Relaxed crystal structures

Cu2BeSiS4 (I-42m), relaxed in HSE06:
{"group": "I-42m", "cell": {"a": 4.997, "c": 10.769}, "sites": [["Cu", "4d", 0, 0.5, 0.25], ["Be", "2a", 0, 0, 0], ["Si", "2b", 0, 0, 0.5], ["S", "8i", 0.2505, 0.2505, 0.3865]]}
